Relaxed structures from a DFT study of SiMe3(OH) adsorbed on fluorinated monoclinic HfO2(-111), with 18.3 F per nm²

They can include metastable forms and reference structures, such as a clean host or a free molecule. Learned potentials proposed many of the starting structures, and made any amorphous part.

A slab (C3F48H10Hf36O49Si), relaxed in r2SCAN+rVV10 with the first 48 atoms held:
147
Lattice="11.8704 0 0 -4.9449 11.0328 0 0 0 32" pbc="T T F"
F 9.338 1.95 5.002
F 3.736 5.632 5
F -1.868 9.308 5
F 0.893 5.012 5.549
F 6.496 1.331 5.55
F 7.156 8.689 5.55
F 2.478 2.905 5.79
F 8.741 6.584 5.793
F 3.136 10.257 5.793
F -0.059 2.375 5.91
F 6.208 6.051 5.912
F 0.603 9.726 5.913
F 7.902 3.656 6.112
F 2.297 7.333 6.113
F -3.308 11.009 6.113
F 10.588 0.273 6.436
F 4.982 3.952 6.436
F -0.624 7.63 6.437
O 4.238 0.622 6.831
Hf 9.644 2.478 6.787
O -1.368 4.301 6.831
Hf 4.039 6.155 6.787
O 4.898 7.978 6.832
Hf -1.566 9.832 6.787
Hf 6.326 0.195 7.047
Hf 0.721 3.875 7.045
Hf 6.986 7.552 7.046
Hf 3.796 2.488 7.232
Hf -1.809 6.166 7.234
Hf 4.457 9.844 7.234
F 8.348 0.873 7.5
F 2.743 4.551 7.499
F -2.862 8.229 7.502
Hf 0.484 0.349 7.714
Hf 6.749 4.027 7.713
Hf 1.143 7.705 7.713
F 1.806 2.053 7.871
O 5.873 2.157 7.941
F 8.072 5.729 7.873
O 0.267 5.835 7.941
F 2.467 9.407 7.875
O 6.533 9.512 7.942
O -0.677 2.062 8.205
O 5.588 5.74 8.205
O -0.017 9.419 8.206
O 8.494 3.226 8.455
O 2.889 6.904 8.455
O -2.716 10.583 8.455
O 3.81 2.912 9.188
O -1.792 6.584 9.175
O 4.475 10.276 9.164
O 6.595 0.211 9.489
O 1.012 3.888 9.517
O 7.265 7.555 9.479
O 0.213 0.255 9.817
O 6.473 3.93 9.821
O 0.877 7.601 9.816
Hf 5.489 1.986 10.134
Hf -0.115 5.656 10.111
Hf 6.169 9.326 10.085
O 4.863 7.779 10.245
O 4.209 0.417 10.285
Hf -0.28 2.325 10.308
O -1.4 4.1 10.264
Hf 5.978 5.994 10.293
Hf 0.367 9.67 10.281
O 9.646 1.687 10.549
Hf 8.532 3.468 10.513
O 4.025 5.365 10.541
Hf 2.936 7.156 10.486
O -1.582 9.037 10.508
Hf -2.686 10.817 10.507
Hf 8.353 0.134 10.702
Hf -2.846 7.481 10.729
Hf 2.779 3.779 10.761
O 1.77 1.841 11.002
O 8.034 5.525 10.979
O 2.419 9.21 10.974
O 7.258 1.909 11.338
O -3.976 9.249 11.332
O 1.646 5.584 11.372
O 5.084 10.197 11.626
O 4.421 2.837 11.713
O -1.148 6.555 11.661
O 6.026 6.31 12.328
O 0.379 9.864 12.34
O -0.218 2.649 12.353
O 8.883 3.715 12.624
O 3.254 7.392 12.593
O -2.348 10.999 12.585
O 3.035 10.968 12.834
F 0.127 0.088 12.912
O 2.372 3.602 12.938
F 6.419 3.767 12.935
O -3.242 7.31 12.86
Hf 1.491 1.74 13.085
Hf 7.742 5.455 13.059
Hf 2.137 9.129 13.068
F 0.81 7.389 13.163
F 5.581 1.178 13.331
F 6.148 8.602 13.323
F -0.102 5.018 13.453
Hf 2.033 5.62 13.543
Hf 5.084 10.644 13.565
Hf 7.601 1.915 13.725
Hf -1.227 6.99 13.673
Hf -3.689 9.311 13.711
Hf 4.511 3.29 13.756
O 4.06 5.202 13.75
O 9.695 1.503 13.858
Hf 4.868 7.025 14.042
O -1.639 8.891 13.964
Hf -0.741 10.669 14
Hf -1.378 3.351 14.063
F 3.325 1.664 14.214
F -2.425 5.473 14.38
F 3.909 9.146 14.359
F 0.387 2.188 14.705
F 6.571 5.781 14.677
F 1.031 9.57 14.685
F 2.776 7.014 14.893
F -2.997 10.83 14.878
F 6.044 2.774 14.989
F 8.455 3.31 14.966
F 6.381 10.263 15.022
F 7.579 0.709 15.214
F 1.639 4.748 15.239
F 8.002 8.16 15.216
F -0.31 6.822 15.343
F 4.45 0.11 15.828
O 3.797 3.577 15.82
H 2.942 4.069 15.755
F -1.049 3.833 15.86
F 5.173 7.451 15.857
H 2.69 1.06 17.299
H 5.801 1.543 17.304
H 1.599 2.435 17.547
Si 3.949 3.174 17.51
H 6.419 3.183 17.569
C 2.557 1.997 17.841
C 5.627 2.479 17.833
H 4.453 5.535 18.043
H 2.711 5.24 18.069
C 3.683 4.816 18.333
H 2.495 1.762 18.907
H 5.705 2.28 18.906
H 3.712 4.715 19.42

A slab (C3F48H10Hf36O49Si), relaxed in r2SCAN+rVV10 with the first 48 atoms held:
147
Lattice="11.8704 0 0 -4.9449 11.0328 0 0 0 32" pbc="T T F"
F 9.338 1.95 5.002
F 3.736 5.632 5
F -1.868 9.308 5
F 0.893 5.012 5.549
F 6.496 1.331 5.55
F 7.156 8.689 5.55
F 2.478 2.905 5.79
F 8.741 6.584 5.793
F 3.136 10.257 5.793
F -0.059 2.375 5.91
F 6.208 6.051 5.912
F 0.603 9.726 5.913
F 7.902 3.656 6.112
F 2.297 7.333 6.113
F -3.308 11.009 6.113
F 10.588 0.273 6.436
F 4.982 3.952 6.436
F -0.624 7.63 6.437
O 4.238 0.622 6.831
Hf 9.644 2.478 6.787
O -1.368 4.301 6.831
Hf 4.039 6.155 6.787
O 4.898 7.978 6.832
Hf -1.566 9.832 6.787
Hf 6.326 0.195 7.047
Hf 0.721 3.875 7.045
Hf 6.986 7.552 7.046
Hf 3.796 2.488 7.232
Hf -1.809 6.166 7.234
Hf 4.457 9.844 7.234
F 8.348 0.873 7.5
F 2.743 4.551 7.499
F -2.862 8.229 7.502
Hf 0.484 0.349 7.714
Hf 6.749 4.027 7.713
Hf 1.143 7.705 7.713
F 1.806 2.053 7.871
O 5.873 2.157 7.941
F 8.072 5.729 7.873
O 0.267 5.835 7.941
F 2.467 9.407 7.875
O 6.533 9.512 7.942
O -0.677 2.062 8.205
O 5.588 5.74 8.205
O -0.017 9.419 8.206
O 8.494 3.226 8.455
O 2.889 6.904 8.455
O -2.716 10.583 8.455
O 3.815 2.902 9.173
O -1.789 6.606 9.162
O 4.467 10.262 9.195
O 6.623 0.201 9.527
O 0.998 3.885 9.478
O 7.257 7.572 9.495
O 0.209 0.256 9.821
O 6.481 3.917 9.817
O 0.875 7.614 9.819
Hf 5.497 1.974 10.114
Hf -0.113 5.656 10.095
Hf 6.154 9.346 10.136
O -1.41 4.098 10.226
O 4.211 0.423 10.267
Hf -0.29 2.321 10.291
Hf 5.975 5.992 10.27
O 4.872 7.774 10.29
Hf 0.387 9.678 10.325
O 9.631 1.679 10.548
Hf 8.541 3.467 10.485
O 4.018 5.363 10.5
Hf 2.922 7.15 10.498
Hf -2.674 10.832 10.513
O -1.561 9.048 10.553
Hf 2.762 3.802 10.712
Hf -2.847 7.492 10.708
Hf 8.383 0.085 10.782
O 1.76 1.859 10.972
O 8.026 5.527 10.957
O 2.434 9.183 11.04
O 1.625 5.579 11.335
O -3.947 9.281 11.346
O 7.252 1.889 11.386
O -1.2 6.501 11.633
O 4.462 2.883 11.658
O 5.092 10.196 11.72
O -0.229 2.686 12.326
O 5.978 6.157 12.323
O 0.454 10.003 12.368
O 2.617 0.08 12.61
O 8.86 3.71 12.586
O 3.26 7.294 12.586
O -3.259 7.294 12.825
O 2.377 3.646 12.852
F 0.734 7.428 12.947
F 0.144 0.113 12.971
Hf 7.745 5.44 13.041
O 3.04 10.931 12.974
Hf 1.477 1.801 13.057
Hf 2.129 9.061 13.15
F 6.424 3.706 13.171
F 6.248 8.527 13.307
F -0.116 5.004 13.415
F 5.496 1.35 13.458
Hf 7.641 1.926 13.563
Hf 1.957 5.659 13.61
Hf -1.241 6.998 13.612
O 9.678 1.538 13.739
Hf 4.388 3.329 13.669
Hf -3.621 9.291 13.705
O -1.552 8.913 13.795
Hf 5.157 10.655 13.762
Hf -1.401 3.375 14.038
O 3.966 5.234 13.977
Hf 4.9 6.994 13.972
Hf -0.734 10.735 14.064
F 4.01 9.001 14.234
F -2.403 5.449 14.349
F 3.176 1.828 14.381
F 0.317 2.159 14.672
F 6.665 5.936 14.667
F 1.012 9.601 14.729
F 2.385 7.287 14.785
F 8.373 3.318 14.898
F -2.804 10.712 14.94
F 6.67 10.081 15.007
F 7.236 1.048 15.248
F 1.692 4.636 15.195
F -0.204 6.78 15.215
F -3.59 8.075 15.196
F 5.295 3.154 15.343
H 8.531 0.327 15.842
F 4.96 7.3 15.837
O 4.485 10.957 15.847
F 4.489 0.173 15.872
F -1.131 3.77 15.866
H 0.541 0.465 16.988
H -0.388 1.965 17.187
C -0.268 0.942 17.543
H 6.123 8.765 17.543
Si 5.084 11.006 17.488
H 8.503 1.863 17.958
H 4.421 8.673 17.989
C 5.324 9.276 18.083
H 7.692 0.32 18.25
C 8.64 0.852 18.351
H 0.048 0.996 18.59
H 5.603 9.308 19.14
H 8.854 0.942 19.419

A slab (C3F48H10Hf36O49Si), relaxed in r2SCAN+rVV10 with the first 48 atoms held:
147
Lattice="11.8704 0 0 -4.9449 11.0328 0 0 0 32" pbc="T T F"
F 9.338 1.95 5.002
F 3.736 5.632 5
F -1.868 9.308 5
F 0.893 5.012 5.549
F 6.496 1.331 5.55
F 7.156 8.689 5.55
F 2.478 2.905 5.79
F 8.741 6.584 5.793
F 3.136 10.257 5.793
F -0.059 2.375 5.91
F 6.208 6.051 5.912
F 0.603 9.726 5.913
F 7.902 3.656 6.112
F 2.297 7.333 6.113
F -3.308 11.009 6.113
F 10.588 0.273 6.436
F 4.982 3.952 6.436
F -0.624 7.63 6.437
O 4.238 0.622 6.831
Hf 9.644 2.478 6.787
O -1.368 4.301 6.831
Hf 4.039 6.155 6.787
O 4.898 7.978 6.832
Hf -1.566 9.832 6.787
Hf 6.326 0.195 7.047
Hf 0.721 3.875 7.045
Hf 6.986 7.552 7.046
Hf 3.796 2.488 7.232
Hf -1.809 6.166 7.234
Hf 4.457 9.844 7.234
F 8.348 0.873 7.5
F 2.743 4.551 7.499
F -2.862 8.229 7.502
Hf 0.484 0.349 7.714
Hf 6.749 4.027 7.713
Hf 1.143 7.705 7.713
F 1.806 2.053 7.871
O 5.873 2.157 7.941
F 8.072 5.729 7.873
O 0.267 5.835 7.941
F 2.467 9.407 7.875
O 6.533 9.512 7.942
O -0.677 2.062 8.205
O 5.588 5.74 8.205
O -0.017 9.419 8.206
O 8.494 3.226 8.455
O 2.889 6.904 8.455
O -2.716 10.583 8.455
O 3.814 2.905 9.174
O -1.79 6.599 9.163
O 4.47 10.266 9.192
O 6.619 0.209 9.52
O 0.999 3.88 9.479
O 7.255 7.568 9.488
O 0.208 0.253 9.822
O 6.482 3.921 9.817
O 0.873 7.611 9.817
Hf 5.492 1.978 10.112
Hf -0.098 5.649 10.085
Hf 6.149 9.342 10.136
O -1.403 4.101 10.244
O 4.207 0.422 10.267
Hf -0.288 2.316 10.29
Hf 5.971 5.992 10.277
O 4.87 7.772 10.285
Hf 0.383 9.68 10.313
O 9.629 1.686 10.538
Hf 8.54 3.474 10.487
O 4.021 5.361 10.505
Hf 2.919 7.143 10.506
O -1.564 9.043 10.55
Hf -2.677 10.824 10.513
Hf 2.76 3.804 10.726
Hf -2.859 7.491 10.7
Hf 8.384 0.098 10.769
O 1.769 1.848 10.976
O 8.024 5.532 10.969
O 2.43 9.195 11.01
O 1.629 5.574 11.334
O -3.953 9.267 11.341
O 7.252 1.901 11.379
O -1.188 6.518 11.623
O 4.458 2.88 11.663
O 5.088 10.195 11.719
O -0.24 2.628 12.322
O 5.979 6.174 12.335
O 0.445 10.003 12.359
O 2.618 0.042 12.621
O 8.859 3.717 12.593
O 3.265 7.329 12.582
O -3.237 7.292 12.831
O 2.361 3.633 12.856
F 0.777 7.442 12.905
O 3.035 10.946 12.946
F 0.155 0.081 12.967
Hf 1.48 1.779 13.054
Hf 7.739 5.449 13.059
Hf 2.149 9.085 13.104
F 6.418 3.706 13.171
F -0.123 4.927 13.313
F 6.237 8.527 13.33
F 5.5 1.34 13.457
Hf 7.634 1.929 13.559
Hf -1.192 6.969 13.563
O 9.668 1.524 13.735
Hf 4.377 3.318 13.672
Hf 1.907 5.636 13.702
Hf -3.614 9.266 13.727
Hf 5.169 10.646 13.764
O -1.524 8.862 13.854
Hf -1.401 3.349 14.026
O 3.952 5.219 13.966
Hf 4.862 6.991 13.994
Hf -0.722 10.707 14.061
F 3.987 9.03 14.249
F 3.177 1.802 14.379
F -2.366 5.466 14.354
F 0.305 2.117 14.667
F 6.643 5.903 14.678
F 1.032 9.544 14.711
F 2.552 7.19 14.846
F 8.384 3.318 14.9
F 0.088 6.584 15.024
F 6.689 10.093 15.013
F -2.771 10.671 14.963
F 7.252 1.033 15.24
F 1.722 4.492 15.211
F 8.247 8.058 15.216
F 5.295 3.143 15.342
F -1.097 3.788 15.841
F 5.046 7.382 15.838
F 4.538 0.159 15.86
H 8.561 0.335 15.853
O 4.518 10.976 15.859
H 0.581 0.484 16.982
H -0.333 1.989 17.192
Si 10.069 0.005 17.495
C -0.221 0.964 17.544
H 6.155 8.796 17.572
H 8.549 1.906 17.94
H 4.455 8.711 18.02
C 5.359 9.314 18.109
H 7.738 0.371 18.271
C 8.689 0.904 18.353
H 0.1 1.01 18.59
H 5.638 9.355 19.166
H 8.913 1.015 19.416
